Relaxed structures: Im-3m V(110) on Pm-3m RuAl(110)

6 cells of V(110) on 3 of RuAl(110), with [1-11] along [1-11]; the film is strained by +0.0% and +0.0% in the plane and +0.1% along its normal. The learned potential PET-MAD placed the film on the substrate, for up to three pairs of terminations. DFT then relaxed up to 6 Å on each side of the interface, with the rest of the substrate held and the rest of the film rigid, and the same atoms of each slab alone.

The interface (Al18Ru18V36), relaxed in r2SCAN+rVV10:
72
Lattice="2.9786 4.2124 0 -5.9573 4.2124 0 0 0 38.4" pbc="T T F"
Ru -2.975 2.103 7.676
Ru 0.003 2.103 7.676
Al -4.465 4.21 7.71
Al -1.486 4.21 7.71
Al 1.493 4.21 7.71
Ru -2.975 6.316 7.676
Al -1.487 2.102 9.748
Al -4.466 6.315 9.748
Al -1.487 6.315 9.748
Ru -2.977 4.208 9.782
Ru 0.002 4.208 9.782
Ru -2.977 8.421 9.782
Ru -2.977 2.105 11.851
Ru 0.002 2.105 11.851
Al -4.467 4.211 11.867
Al -1.488 4.211 11.867
Al 1.491 4.211 11.867
Ru -2.977 6.317 11.851
Al -1.5 2.104 13.95
Al -4.453 6.32 13.95
Ru -5.95 4.216 13.976
Ru -2.976 4.212 13.974
Ru -0.002 4.209 13.976
Al -1.487 6.319 13.963
Ru 0.002 2.107 16.032
Al -4.45 4.214 16.086
Al -1.5 4.214 16.086
Al 1.492 4.213 16.076
Ru -2.967 6.328 16.082
Ru -0.004 6.312 16.084
Al -1.443 2.081 18.031
Al 1.449 2.136 18.027
Al -1.482 6.326 18.14
Ru -5.938 4.205 18.316
Ru -0.014 4.223 18.321
Ru -2.973 4.222 18.378
V 1.502 4.231 20.272
V 0.014 2.123 20.405
V -2.482 2.751 20.355
V -3.439 5.72 20.351
V -4.828 3.557 20.451
V -1.098 4.912 20.459
V 0.498 0.743 22.446
V -0.465 3.514 22.449
V -1.984 1.439 22.453
V -2.963 4.234 22.478
V -1.473 6.341 22.527
V -3.94 7.03 22.451
V 0.017 2.13 24.515
V -2.461 2.817 24.545
V -4.944 3.53 24.531
V 1.506 4.236 24.532
V -0.981 4.942 24.533
V -3.463 5.654 24.544
V -1.968 1.427 26.626
V -0.479 3.533 26.626
V -2.961 4.235 26.626
V -5.444 4.937 26.626
V -1.472 6.341 26.626
V -3.954 7.043 26.626
V 0.02 2.124 28.762
V -2.462 2.826 28.762
V -4.944 3.528 28.762
V 1.51 4.23 28.762
V -0.972 4.932 28.762
V -3.455 5.634 28.762
V -1.962 1.42 30.73
V -0.473 3.526 30.73
V -2.955 4.228 30.73
V -5.437 4.93 30.73
V -1.466 6.334 30.73
V -3.948 7.036 30.73

The strained slab of Im-3m V(110) alone (V36), relaxed in r2SCAN+rVV10:
36
Lattice="2.9786 4.2124 0 -5.9573 4.2124 0 0 0 24" pbc="T T F"
V 0.025 2.135 6.882
V -2.457 2.837 6.882
V -4.939 3.539 6.882
V 1.514 4.241 6.882
V -0.968 4.943 6.882
V -3.45 5.646 6.882
V -1.961 1.434 8.865
V -0.472 3.54 8.865
V -2.954 4.242 8.865
V -5.436 4.944 8.865
V -1.465 6.348 8.865
V -3.947 7.05 8.865
V 0.024 2.137 10.949
V -2.459 2.839 10.949
V -4.941 3.541 10.949
V 1.513 4.243 10.949
V -0.969 4.945 10.949
V -3.451 5.647 10.949
V -1.962 1.435 13.042
V -0.473 3.541 13.042
V -2.955 4.243 13.042
V -5.437 4.945 13.042
V -1.466 6.349 13.042
V -3.948 7.051 13.042
V 0.027 2.132 15.178
V -2.455 2.834 15.178
V -4.938 3.536 15.178
V 1.516 4.238 15.178
V -0.966 4.94 15.178
V -3.448 5.643 15.178
V -1.956 1.428 17.145
V -0.467 3.534 17.145
V -2.949 4.236 17.145
V -5.431 4.938 17.145
V -1.46 6.342 17.145
V -3.942 7.044 17.145
